Relaxed structures from a DFT study of these cases:
- bis(ethylcyclopentadienyl)ruthenium adsorbed on a full inhibitor layer of acetic acid (bound by AcOH → C2H3O2* + ½ H2; 7.6 per nm²) on bare Ru(0001)
- the reaction Ru(EtCp)2 → C14H17Ru* + H* (by C-H scission; Ru(EtCp)2 = bis(ethylcyclopentadienyl)ruthenium) at a full inhibitor layer of acetic acid (bound by AcOH → C2H3O2* + ½ H2; 7.6 per nm²) on bare Ru(0001)
- the reaction [C2H3O2]* + Ru(EtCp)2 → EtCp* + [C2H3O2]Ru(EtCp)* (Ru(EtCp)2 = bis(ethylcyclopentadienyl)ruthenium) at a full inhibitor layer of acetic acid (bound by AcOH → C2H3O2* + ½ H2; 7.6 per nm²) on bare Ru(0001)
- bis(ethylcyclopentadienyl)ruthenium adsorbed on a full inhibitor layer of acetic acid (bound by AcOH → C2H3O2* + ½ H2; 7.6 per nm²), less one molecule per cell, on bare Ru(0001)
- the reaction Ru(EtCp)2 → C14H17Ru* + H* (by C-H scission; Ru(EtCp)2 = bis(ethylcyclopentadienyl)ruthenium) at a full inhibitor layer of acetic acid (bound by AcOH → C2H3O2* + ½ H2; 7.6 per nm²), less one molecule per cell, on bare Ru(0001)
- the reaction [C2H3O2]* + Ru(EtCp)2 → EtCp* + [C2H3O2]Ru(EtCp)* (Ru(EtCp)2 = bis(ethylcyclopentadienyl)ruthenium) at a full inhibitor layer of acetic acid (bound by AcOH → C2H3O2* + ½ H2; 7.6 per nm²), less one molecule per cell, on bare Ru(0001)

They can include metastable forms and reference structures, such as a clean host or a free molecule. Learned potentials proposed many of the starting structures, and made any amorphous part.

A slab (C38H54O24Ru101), relaxed in r2SCAN+rVV10 with the first 50 atoms held:
217
Lattice="13.485 0 0 -6.7425 11.6784 0 0 0 30" pbc="T T F"
Ru 0 1.557 6
Ru 2.697 1.557 6
Ru 5.394 1.557 6
Ru 8.091 1.557 6
Ru 10.788 1.557 6
Ru -1.349 3.893 6
Ru 1.348 3.893 6
Ru 4.045 3.893 6
Ru 6.742 3.893 6
Ru 9.439 3.893 6
Ru -2.697 6.229 6
Ru 0 6.229 6
Ru 2.697 6.229 6
Ru 5.394 6.229 6
Ru 8.091 6.229 6
Ru -4.046 8.564 6
Ru -1.349 8.564 6
Ru 1.348 8.564 6
Ru 4.045 8.564 6
Ru 6.742 8.564 6
Ru -5.394 10.9 6
Ru -2.697 10.9 6
Ru 0 10.9 6
Ru 2.697 10.9 6
Ru 5.394 10.9 6
Ru 1.348 0.779 8.126
Ru 4.045 0.779 8.126
Ru 6.742 0.779 8.126
Ru 9.439 0.779 8.126
Ru 12.136 0.779 8.126
Ru 0 3.114 8.126
Ru 2.697 3.114 8.126
Ru 5.394 3.114 8.126
Ru 8.091 3.114 8.126
Ru 10.788 3.114 8.126
Ru -1.349 5.45 8.126
Ru 1.348 5.45 8.126
Ru 4.045 5.45 8.126
Ru 6.742 5.45 8.126
Ru 9.439 5.45 8.126
Ru -2.697 7.786 8.126
Ru 0 7.786 8.126
Ru 2.697 7.786 8.126
Ru 5.394 7.786 8.126
Ru 8.091 7.786 8.126
Ru -4.046 10.121 8.126
Ru -1.349 10.121 8.126
Ru 1.348 10.121 8.126
Ru 4.045 10.121 8.126
Ru 6.742 10.121 8.126
Ru 0.003 1.561 10.248
Ru 4.05 3.888 10.248
Ru 2.688 6.224 10.243
Ru 5.388 6.223 10.248
Ru 4.044 8.569 10.243
Ru 2.701 1.552 10.255
Ru 5.399 1.555 10.258
Ru 8.089 1.557 10.255
Ru 10.793 1.561 10.259
Ru -1.348 3.893 10.256
Ru 1.351 3.896 10.253
Ru 6.747 3.894 10.261
Ru 9.442 3.887 10.266
Ru -2.705 6.229 10.251
Ru -0.004 6.231 10.252
Ru 8.091 6.221 10.253
Ru -4.044 8.559 10.253
Ru -1.35 8.567 10.257
Ru 1.35 8.566 10.251
Ru 6.748 8.566 10.25
Ru -5.403 10.895 10.259
Ru -2.696 10.898 10.26
Ru -0.005 10.898 10.26
Ru 2.696 10.903 10.255
Ru 5.399 10.907 10.251
Ru 5.392 7.781 12.234
Ru 1.352 0.749 12.286
Ru 4.073 0.791 12.297
Ru 6.775 0.751 12.299
Ru 9.483 0.795 12.299
Ru 12.142 0.779 12.29
Ru 0.037 3.113 12.292
Ru 2.679 3.118 12.289
Ru 5.394 3.09 12.295
Ru 8.097 3.122 12.301
Ru 10.823 3.14 12.309
Ru -1.37 5.446 12.283
Ru 4.038 5.444 12.272
Ru 9.4 5.441 12.307
Ru 1.335 5.481 12.294
Ru 6.684 5.471 12.306
Ru -2.693 7.795 12.296
Ru 0.023 7.774 12.289
Ru 2.733 7.801 12.279
Ru 8.083 7.784 12.28
Ru -4.064 10.143 12.298
Ru -1.367 10.094 12.308
Ru 1.337 10.134 12.294
Ru 4.045 10.104 12.279
Ru 6.726 10.074 12.305
O 1.397 0.573 14.345
O 12.006 0.756 14.337
O 0.261 3.097 14.35
O -1.45 5.337 14.337
O 4.109 5.454 14.322
O 0.184 7.642 14.346
O 7.959 7.845 14.331
O -2.63 7.952 14.347
O 6.955 0.572 14.358
O 4.227 0.941 14.366
O 9.761 0.851 14.36
O 5.338 2.889 14.36
O 2.502 3.138 14.352
O 8.13 3.304 14.354
O 11.013 3.344 14.398
O 9.142 5.313 14.371
O 6.342 5.604 14.417
O 1.299 5.698 14.362
O 3.008 7.928 14.359
O 6.655 9.674 14.393
O -1.482 9.886 14.374
O 4.02 9.922 14.352
O 1.282 10.281 14.366
O -4.166 10.351 14.383
C 10.893 0.83 14.92
C 4.844 1.882 14.934
C 1.381 3.097 14.928
C -1.931 4.344 14.944
C 8.559 4.341 14.929
C 5.2 5.483 14.945
C 0.798 6.706 14.925
C 7.277 8.712 14.932
C -2.08 8.923 14.931
C 3.556 8.909 14.932
C -4.74 11.325 14.943
C 0.787 11.291 14.937
C 10.918 0.884 16.418
C 5.014 1.792 16.425
C 1.375 3.079 16.426
C -1.852 4.404 16.441
C 8.38 4.385 16.42
C 5.093 5.356 16.44
C 0.929 6.816 16.419
C 7.16 8.538 16.421
C 3.695 8.842 16.428
C -2.118 8.915 16.433
C 0.872 11.341 16.435
C -4.719 11.398 16.442
H 6.388 7.792 16.611
H 2.797 0.428 16.736
H 4.979 0.752 16.741
H 5.971 2.231 16.703
H 7.374 4.052 16.659
H 5.164 4.297 16.682
H -0.807 4.491 16.728
H 3.871 7.815 16.742
H 0.996 7.866 16.697
H 1.068 0.096 16.805
H 7.556 0.691 16.783
H 11.869 1.289 16.758
H 10.085 1.484 16.784
H 0.483 2.584 16.805
H 2.261 2.583 16.809
H 1.386 4.11 16.785
H -2.376 5.297 16.784
H 8.552 5.39 16.8
H 4.117 5.705 16.771
H 1.812 6.28 16.76
H 8.098 8.156 16.823
H -2.945 8.299 16.782
H -1.183 8.487 16.799
H 4.507 9.483 16.76
H -2.206 9.931 16.813
H 1.804 10.896 16.768
H 4.066 11.551 16.81
H 4.218 2.346 16.927
H 11.217 3.516 16.907
H 9.079 3.69 16.887
H 0.043 6.392 16.894
H 2.766 9.171 16.892
H 6.874 9.465 16.908
H -4.489 10.431 16.879
H 0.042 10.768 16.854
H 5.897 5.874 16.957
H 6.05 11.082 18.102
C 6.136 11.243 19.184
H 11.328 2.072 19.258
H -5.4 10.297 19.305
C -0.206 0.987 19.422
C -1.088 2.118 19.406
C 1.118 1.49 19.637
C -0.315 3.304 19.608
H -0.693 4.315 19.634
H 6.737 9.203 19.595
H 5.13 11.09 19.587
H 2.017 0.896 19.699
C 1.051 2.912 19.758
C 7.098 10.218 19.767
H 1.888 3.576 19.918
H 7.218 10.368 20.842
Ru -0.129 2.016 21.35
H 10.91 4.278 21.362
C 10.717 4.521 22.408
H -3.138 5.545 22.465
H 10.85 1.63 22.794
H 9.921 3.864 22.762
H -0.753 5.09 22.925
H 5.908 11.314 22.904
C 12.867 0.688 23.007
C 11.91 1.748 22.954
C -0.889 2.991 23.149
C 0.667 1.267 23.236
C -1.501 4.355 23.236
H 1.598 0.73 23.33
C 0.499 2.683 23.324
H 1.282 3.406 23.496
H -1.724 4.572 24.288

A slab (C38H54O24Ru101), relaxed in r2SCAN+rVV10 with the first 50 atoms held:
217
Lattice="13.485 0 0 -6.7425 11.6784 0 0 0 30" pbc="T T F"
Ru 0 1.557 6
Ru 2.697 1.557 6
Ru 5.394 1.557 6
Ru 8.091 1.557 6
Ru 10.788 1.557 6
Ru -1.349 3.893 6
Ru 1.348 3.893 6
Ru 4.045 3.893 6
Ru 6.742 3.893 6
Ru 9.439 3.893 6
Ru -2.697 6.229 6
Ru 0 6.229 6
Ru 2.697 6.229 6
Ru 5.394 6.229 6
Ru 8.091 6.229 6
Ru -4.046 8.564 6
Ru -1.349 8.564 6
Ru 1.348 8.564 6
Ru 4.045 8.564 6
Ru 6.742 8.564 6
Ru -5.394 10.9 6
Ru -2.697 10.9 6
Ru 0 10.9 6
Ru 2.697 10.9 6
Ru 5.394 10.9 6
Ru 1.348 0.779 8.126
Ru 4.045 0.779 8.126
Ru 6.742 0.779 8.126
Ru 9.439 0.779 8.126
Ru 12.136 0.779 8.126
Ru 0 3.114 8.126
Ru 2.697 3.114 8.126
Ru 5.394 3.114 8.126
Ru 8.091 3.114 8.126
Ru 10.788 3.114 8.126
Ru -1.349 5.45 8.126
Ru 1.348 5.45 8.126
Ru 4.045 5.45 8.126
Ru 6.742 5.45 8.126
Ru 9.439 5.45 8.126
Ru -2.697 7.786 8.126
Ru 0 7.786 8.126
Ru 2.697 7.786 8.126
Ru 5.394 7.786 8.126
Ru 8.091 7.786 8.126
Ru -4.046 10.121 8.126
Ru -1.349 10.121 8.126
Ru 1.348 10.121 8.126
Ru 4.045 10.121 8.126
Ru 6.742 10.121 8.126
Ru 0.003 1.566 10.246
Ru 4.053 3.892 10.249
Ru 2.691 6.226 10.247
Ru -4.04 8.555 10.245
Ru 6.744 8.56 10.25
Ru -5.395 10.901 10.247
Ru 5.392 10.906 10.241
Ru 2.699 1.555 10.252
Ru 5.396 1.554 10.256
Ru 8.088 1.554 10.252
Ru 10.791 1.561 10.257
Ru -1.347 3.892 10.258
Ru 1.35 3.897 10.253
Ru 6.744 3.89 10.258
Ru 9.44 3.887 10.264
Ru -2.706 6.226 10.251
Ru -0.003 6.23 10.251
Ru 5.389 6.234 10.259
Ru 8.088 6.223 10.258
Ru -1.348 8.564 10.255
Ru 1.352 8.566 10.252
Ru 4.049 8.563 10.252
Ru -2.698 10.894 10.254
Ru -0.007 10.897 10.256
Ru 2.697 10.902 10.255
Ru 6.73 10.127 12.242
Ru 6.768 0.749 12.294
Ru 1.347 0.75 12.285
Ru 4.059 0.78 12.289
Ru 9.483 0.793 12.296
Ru 12.14 0.777 12.282
Ru 0.037 3.113 12.299
Ru 2.682 3.122 12.282
Ru 5.388 3.073 12.298
Ru 8.097 3.111 12.291
Ru 10.821 3.141 12.308
Ru -1.37 5.446 12.282
Ru 4.041 5.449 12.278
Ru 6.685 5.44 12.308
Ru 9.394 5.434 12.312
Ru 1.336 5.483 12.295
Ru -2.693 7.791 12.291
Ru 0.026 7.775 12.289
Ru 2.733 7.808 12.287
Ru 5.442 7.809 12.297
Ru 8.091 7.784 12.279
Ru -4.085 10.13 12.283
Ru -1.376 10.092 12.304
Ru 1.33 10.138 12.293
Ru 4.047 10.108 12.284
O 12.006 0.737 14.338
O 2.513 3.143 14.34
O 8.151 3.241 14.332
O -1.454 5.339 14.334
O 4.126 5.46 14.322
O 0.164 7.64 14.345
O 8.002 7.83 14.34
O -2.635 7.937 14.339
O 1.335 0.527 14.36
O 6.925 0.581 14.351
O 4.165 0.891 14.354
O 9.76 0.853 14.354
O 5.302 2.826 14.366
O 0.272 3.107 14.373
O 11.023 3.339 14.401
O 9.124 5.27 14.389
O 6.363 5.383 14.411
O 1.298 5.706 14.363
O 2.929 7.986 14.354
O 5.771 8.015 14.389
O -1.53 9.895 14.37
O 3.996 9.955 14.357
O -4.306 10.256 14.36
O 1.252 10.292 14.368
C 10.889 0.817 14.917
C 4.778 1.831 14.933
C 1.4 3.137 14.932
C 8.558 4.276 14.926
C -1.938 4.35 14.943
C 5.216 5.383 14.942
C 0.778 6.705 14.928
C 6.91 7.968 14.94
C -2.111 8.92 14.927
C 3.499 8.949 14.931
C -4.85 11.235 14.939
C 0.751 11.3 14.937
C 10.905 0.863 16.414
C 4.878 1.744 16.429
C 1.454 3.152 16.431
C 8.371 4.269 16.416
C -1.906 4.444 16.442
C 5.091 5.28 16.436
C 0.876 6.805 16.423
C 6.969 8.162 16.429
C -2.16 8.916 16.427
C 3.597 8.887 16.429
C -4.858 11.24 16.441
C 0.826 11.354 16.435
H 7.383 3.877 16.64
H 6.867 9.23 16.632
H 4.898 0.7 16.735
H 4.825 4.252 16.675
H -2.576 5.25 16.746
H 1.088 7.836 16.696
H 2.67 0.233 16.789
H 7.349 0.676 16.795
H 10.016 1.377 16.775
H 11.81 1.353 16.767
H 1.829 2.191 16.778
H 5.776 2.249 16.776
H 2.148 3.927 16.759
H -0.903 4.717 16.758
H 8.497 5.266 16.834
H 4.272 5.914 16.773
H 1.651 6.144 16.805
H 7.928 7.822 16.817
H 3.66 7.852 16.754
H -2.974 8.282 16.773
H -1.216 8.515 16.801
H 4.466 9.441 16.774
H -2.274 9.932 16.804
H -4.656 10.247 16.833
H 1.822 11.065 16.759
H 4.151 11.523 16.804
H -5.814 11.613 16.807
H 4.009 2.225 16.883
H 0.471 3.315 16.861
H 11.288 3.513 16.919
H 9.101 3.594 16.86
H 6.012 5.534 16.95
H -0.083 6.534 16.864
H 6.146 7.659 16.927
H 2.702 9.323 16.873
H 0.108 10.646 16.853
H -0.014 1.578 18.291
H 5.757 10.772 18.284
H 9.943 2.507 18.535
H 7.152 10.04 19.045
C 6.194 10.531 19.259
C -0.001 1.395 19.353
H -2.323 4.824 19.412
H 8.67 5.17 19.447
H 5.096 8.67 19.406
C 9.979 2.313 19.595
H 9.39 0.157 19.738
C 13.207 0.136 19.978
H 9.525 6.598 20.048
C 5.289 9.561 20.006
C 9.689 1.069 20.232
H 0.558 3.391 20.205
C 9.308 5.546 20.25
H 4.335 10.034 20.245
C 10.597 4.725 20.344
C 0.305 2.354 20.366
C 10.319 3.279 20.594
Ru 11.755 1.634 20.654
H 5.743 9.235 20.943
H -2.251 5.119 21.141
H 8.74 5.488 21.18
C -0.143 0.331 21.391
C 9.849 1.257 21.641
C 0.214 1.694 21.63
C 10.231 2.617 21.862
H 6.455 11.256 22.15
H 9.702 0.507 22.403
H 0.387 2.144 22.595
H 10.427 3.074 22.821

A slab (C36H51O22Ru101), relaxed in r2SCAN+rVV10 with the first 50 atoms held:
210
Lattice="13.485 0 0 -6.7425 11.6784 0 0 0 32.5" pbc="T T F"
Ru 0 1.557 6
Ru 2.697 1.557 6
Ru 5.394 1.557 6
Ru 8.091 1.557 6
Ru 10.788 1.557 6
Ru -1.349 3.893 6
Ru 1.348 3.893 6
Ru 4.045 3.893 6
Ru 6.742 3.893 6
Ru 9.439 3.893 6
Ru -2.697 6.229 6
Ru 0 6.229 6
Ru 2.697 6.229 6
Ru 5.394 6.229 6
Ru 8.091 6.229 6
Ru -4.046 8.564 6
Ru -1.349 8.564 6
Ru 1.348 8.564 6
Ru 4.045 8.564 6
Ru 6.742 8.564 6
Ru -5.394 10.9 6
Ru -2.697 10.9 6
Ru 0 10.9 6
Ru 2.697 10.9 6
Ru 5.394 10.9 6
Ru 1.348 0.779 8.126
Ru 4.045 0.779 8.126
Ru 6.742 0.779 8.126
Ru 9.439 0.779 8.126
Ru 12.136 0.779 8.126
Ru 0 3.114 8.126
Ru 2.697 3.114 8.126
Ru 5.394 3.114 8.126
Ru 8.091 3.114 8.126
Ru 10.788 3.114 8.126
Ru -1.349 5.45 8.126
Ru 1.348 5.45 8.126
Ru 4.045 5.45 8.126
Ru 6.742 5.45 8.126
Ru 9.439 5.45 8.126
Ru -2.697 7.786 8.126
Ru 0 7.786 8.126
Ru 2.697 7.786 8.126
Ru 5.394 7.786 8.126
Ru 8.091 7.786 8.126
Ru -4.046 10.121 8.126
Ru -1.349 10.121 8.126
Ru 1.348 10.121 8.126
Ru 4.045 10.121 8.126
Ru 6.742 10.121 8.126
Ru 0.003 1.563 10.246
Ru 2.69 6.226 10.249
Ru 5.389 6.226 10.248
Ru 4.048 8.565 10.243
Ru 6.747 8.562 10.244
Ru -5.394 10.897 10.244
Ru 5.397 10.907 10.241
Ru 2.702 1.554 10.255
Ru 5.399 1.553 10.26
Ru 8.09 1.554 10.256
Ru 10.791 1.561 10.26
Ru -1.349 3.893 10.257
Ru 1.352 3.897 10.255
Ru 4.052 3.89 10.252
Ru 6.746 3.896 10.26
Ru 9.439 3.891 10.268
Ru -2.706 6.228 10.255
Ru -0.003 6.231 10.254
Ru 8.088 6.227 10.258
Ru -4.045 8.556 10.251
Ru -1.352 8.565 10.26
Ru 1.352 8.567 10.255
Ru -2.7 10.894 10.26
Ru -0.004 10.896 10.262
Ru 2.698 10.902 10.259
Ru 5.43 7.801 12.246
Ru 1.35 0.739 12.28
Ru 6.773 0.748 12.301
Ru 4.064 0.782 12.301
Ru 9.484 0.79 12.305
Ru 12.141 0.776 12.289
Ru 0.035 3.111 12.293
Ru 2.678 3.12 12.29
Ru 5.392 3.082 12.301
Ru 8.096 3.122 12.296
Ru 10.818 3.141 12.31
Ru -1.372 5.446 12.284
Ru 4.046 5.45 12.281
Ru 1.338 5.481 12.299
Ru 6.688 5.487 12.316
Ru 9.391 5.45 12.321
Ru -2.707 7.792 12.305
Ru 0.026 7.774 12.291
Ru 2.741 7.807 12.29
Ru 8.065 7.795 12.274
Ru -4.097 10.113 12.299
Ru -1.377 10.095 12.307
Ru 1.343 10.134 12.302
Ru 4.077 10.093 12.287
Ru 6.731 10.087 12.251
O 1.327 0.493 14.338
O 12.011 0.742 14.35
O 8.13 3.286 14.333
O -1.451 5.333 14.334
O 4.137 5.463 14.333
O 0.186 7.641 14.347
O 6.932 0.561 14.355
O 9.766 0.824 14.371
O 4.176 0.919 14.373
O 5.304 2.864 14.363
O 0.25 3.076 14.355
O 2.489 3.119 14.356
O 11.01 3.341 14.402
O 9.111 5.31 14.407
O 6.371 5.618 14.413
O 1.303 5.698 14.37
O -2.636 7.945 14.37
O 3.014 7.953 14.376
O -1.514 9.894 14.367
O 4.194 9.857 14.366
O -4.394 10.177 14.386
O 1.293 10.286 14.383
C 10.895 0.798 14.934
C 4.763 1.881 14.94
C 1.37 3.055 14.932
C -1.919 4.335 14.942
C 8.54 4.313 14.94
C 0.801 6.707 14.931
C -2.035 8.897 14.94
C 3.647 8.878 14.948
C -4.962 11.161 14.938
C 0.753 11.278 14.944
C 5.231 5.505 14.951
C 10.904 0.818 16.436
C 4.833 1.867 16.44
C 1.378 2.957 16.43
C 8.351 4.295 16.428
C -1.803 4.391 16.438
C 5.163 5.436 16.449
C 0.933 6.83 16.422
C 3.803 8.809 16.442
C -1.934 8.857 16.437
C -5.142 11.13 16.425
C 0.762 11.344 16.444
H 5.866 2.026 16.747
H 2.137 2.245 16.744
H 7.507 3.652 16.666
H -0.765 4.59 16.696
H 1.14 7.868 16.673
H -4.416 7.996 16.727
H -0.935 9.164 16.739
H 4.704 9.341 16.744
H -6.084 11.614 16.683
H 7.962 0.606 16.752
H 4.474 0.917 16.834
H 11.898 1.066 16.805
H 10.169 1.538 16.795
H 0.403 2.646 16.798
H 4.23 2.683 16.836
H 1.635 3.933 16.848
H 5.58 4.484 16.772
H -2.409 5.225 16.797
H 8.199 5.298 16.814
H 4.128 5.502 16.778
H 1.73 6.187 16.789
H 3.829 7.776 16.779
H -2.147 7.857 16.804
H -5.112 10.117 16.815
H -0.267 11.334 16.802
H 3.877 11.511 16.807
H 2.412 0.017 16.888
H 11.362 3.465 16.906
H 9.238 3.87 16.899
H 5.769 6.222 16.897
H -0.01 6.555 16.896
H 2.948 9.298 16.913
H -2.658 9.553 16.868
H 1.302 10.505 16.874
H 6.536 8.387 17.511
C 8.637 7.65 17.655
C 7.283 7.834 18.06
H -3.166 6.55 18.638
C 9.285 6.86 18.653
H -3.013 10.851 18.915
H -5.626 11.494 19.073
C 7.092 7.145 19.298
Ru -4.903 8.699 19.582
H 5.44 9.707 19.64
C 8.332 6.533 19.672
C -3.703 10.526 19.679
C -5.086 10.87 19.768
H 5.574 11.461 19.761
H 6.17 7.081 19.858
C 5.402 10.548 20.335
H 8.304 4.62 20.577
H -2.791 5.351 20.692
C -3.386 9.692 20.793
H 4.397 10.609 20.755
C 8.548 5.651 20.861
C -5.639 10.246 20.931
H -2.416 9.275 21.017
C 9.962 5.697 21.424
C 6.443 10.378 21.436
H 7.828 5.93 21.636
C -4.577 9.521 21.564
H -3.255 6.717 21.705
H 6.206 9.496 22.039
H 6.392 11.236 22.118
H 10.051 5.059 22.305
H -4.669 8.949 22.476

A slab (C36H51O22Ru101), relaxed in r2SCAN+rVV10 with the first 50 atoms held:
210
Lattice="13.485 0 0 -6.7425 11.6784 0 0 0 32.5" pbc="T T F"
Ru 0 1.557 6
Ru 2.697 1.557 6
Ru 5.394 1.557 6
Ru 8.091 1.557 6
Ru 10.788 1.557 6
Ru -1.349 3.893 6
Ru 1.348 3.893 6
Ru 4.045 3.893 6
Ru 6.742 3.893 6
Ru 9.439 3.893 6
Ru -2.697 6.229 6
Ru 0 6.229 6
Ru 2.697 6.229 6
Ru 5.394 6.229 6
Ru 8.091 6.229 6
Ru -4.046 8.564 6
Ru -1.349 8.564 6
Ru 1.348 8.564 6
Ru 4.045 8.564 6
Ru 6.742 8.564 6
Ru -5.394 10.9 6
Ru -2.697 10.9 6
Ru 0 10.9 6
Ru 2.697 10.9 6
Ru 5.394 10.9 6
Ru 1.348 0.779 8.126
Ru 4.045 0.779 8.126
Ru 6.742 0.779 8.126
Ru 9.439 0.779 8.126
Ru 12.136 0.779 8.126
Ru 0 3.114 8.126
Ru 2.697 3.114 8.126
Ru 5.394 3.114 8.126
Ru 8.091 3.114 8.126
Ru 10.788 3.114 8.126
Ru -1.349 5.45 8.126
Ru 1.348 5.45 8.126
Ru 4.045 5.45 8.126
Ru 6.742 5.45 8.126
Ru 9.439 5.45 8.126
Ru -2.697 7.786 8.126
Ru 0 7.786 8.126
Ru 2.697 7.786 8.126
Ru 5.394 7.786 8.126
Ru 8.091 7.786 8.126
Ru -4.046 10.121 8.126
Ru -1.349 10.121 8.126
Ru 1.348 10.121 8.126
Ru 4.045 10.121 8.126
Ru 6.742 10.121 8.126
Ru 0.004 1.562 10.247
Ru 2.69 6.226 10.25
Ru 5.388 6.226 10.248
Ru -4.046 8.557 10.248
Ru 4.048 8.565 10.244
Ru 6.746 8.563 10.244
Ru -5.395 10.898 10.245
Ru 5.396 10.907 10.242
Ru 2.702 1.554 10.258
Ru 5.398 1.553 10.26
Ru 8.089 1.555 10.256
Ru 10.791 1.56 10.26
Ru -1.349 3.892 10.257
Ru 1.352 3.897 10.256
Ru 4.051 3.891 10.253
Ru 6.747 3.896 10.26
Ru 9.439 3.89 10.267
Ru -2.704 6.228 10.252
Ru -0.003 6.23 10.254
Ru 8.088 6.227 10.256
Ru -1.351 8.566 10.26
Ru 1.351 8.567 10.255
Ru -2.699 10.895 10.261
Ru -0.004 10.897 10.263
Ru 2.698 10.901 10.259
Ru 5.429 7.802 12.247
Ru 1.349 0.738 12.286
Ru 6.772 0.749 12.301
Ru 4.066 0.785 12.306
Ru 9.483 0.789 12.304
Ru 12.14 0.775 12.289
Ru 0.036 3.11 12.293
Ru 2.678 3.121 12.293
Ru 5.393 3.085 12.298
Ru 8.096 3.123 12.299
Ru 10.818 3.14 12.308
Ru -1.371 5.445 12.284
Ru 1.338 5.481 12.301
Ru 4.047 5.451 12.285
Ru 6.69 5.489 12.313
Ru 9.393 5.451 12.314
Ru -2.707 7.791 12.298
Ru 0.024 7.774 12.29
Ru 2.74 7.807 12.289
Ru 8.065 7.796 12.272
Ru -4.097 10.114 12.295
Ru -1.378 10.094 12.311
Ru 1.342 10.134 12.302
Ru 4.076 10.092 12.289
Ru 6.73 10.088 12.252
O 12.005 0.738 14.348
O 8.133 3.301 14.341
O -1.449 5.325 14.337
O 4.151 5.478 14.342
O 0.173 7.639 14.345
O 1.334 0.489 14.351
O 6.928 0.56 14.355
O 9.759 0.821 14.368
O 4.185 0.935 14.385
O 5.312 2.881 14.355
O 0.251 3.072 14.356
O 2.489 3.124 14.359
O 11.009 3.334 14.398
O 9.125 5.323 14.393
O 6.386 5.636 14.408
O 1.298 5.7 14.373
O -2.651 7.934 14.355
O 2.994 7.954 14.372
O -1.528 9.883 14.376
O 4.185 9.851 14.371
O -4.373 10.18 14.376
O 1.284 10.282 14.383
C 10.888 0.793 14.931
C 4.774 1.902 14.942
C 1.37 3.055 14.934
C -1.915 4.324 14.942
C 8.557 4.329 14.935
C 0.785 6.705 14.932
C -2.07 8.891 14.938
C 3.619 8.881 14.949
C -4.918 11.168 14.941
C 0.736 11.269 14.944
C 5.248 5.539 14.955
C 10.898 0.805 16.431
C 4.858 1.913 16.441
C 1.375 2.963 16.433
C 8.4 4.318 16.427
C -1.797 4.369 16.438
C 0.893 6.826 16.425
C -2.022 8.85 16.438
C 3.735 8.823 16.447
C -5.009 11.153 16.437
C 0.715 11.319 16.444
C 5.191 5.522 16.455
H 5.896 2.078 16.731
H 7.475 3.807 16.682
H -0.767 4.593 16.7
H 1.121 7.859 16.678
H 2.523 0.118 16.831
H 7.942 0.559 16.775
H 11.89 1.05 16.803
H 10.162 1.521 16.798
H 2.172 2.301 16.757
H 0.416 2.599 16.795
H 4.263 2.742 16.826
H 1.57 3.955 16.847
H 5.609 4.584 16.814
H -2.425 5.181 16.807
H 8.403 5.328 16.831
H 4.159 5.601 16.79
H 1.667 6.166 16.811
H 3.729 7.794 16.794
H -2.319 7.866 16.793
H -1.012 9.078 16.776
H 4.641 9.331 16.771
H -2.7 9.603 16.845
H -4.87 10.153 16.837
H -0.322 11.342 16.777
H 3.871 11.496 16.796
H -5.969 11.561 16.756
H 4.503 0.975 16.863
H 11.39 3.431 16.897
H 9.22 3.747 16.863
H 5.797 6.328 16.87
H -0.067 6.577 16.88
H 2.88 9.339 16.886
H 1.213 10.455 16.877
H 6.748 8.986 17.213
H 9.044 7.64 17.432
C 7.002 8.315 18.019
C 8.228 7.595 18.138
H -2.628 6.512 18.585
H 5.606 11.001 18.948
H -0.389 0.914 19.077
C 6.17 7.961 19.123
H -4.932 11.661 19.074
H 9.063 4.868 19.261
C 8.167 6.788 19.32
H 5.17 8.323 19.31
C 12.44 0.204 19.587
C -2.85 6.29 19.63
H 11.459 0.671 19.678
H -2.832 10.108 19.722
C 9.197 5.815 19.801
C 6.888 7.019 19.922
Ru 7.987 8.899 19.876
C -4.879 10.995 19.92
H -2.143 5.529 19.962
H -2.68 7.204 20.2
C -3.765 10.171 20.262
H 6.532 6.549 20.826
H 9.002 5.595 20.855
C -5.912 10.794 20.89
C 6.254 11.497 20.952
C -4.097 9.458 21.453
H 5.541 10.854 21.477
H -0.38 0.721 21.567
C -5.419 9.84 21.836
H -3.459 8.767 21.981
H 7.529 9.484 22.702
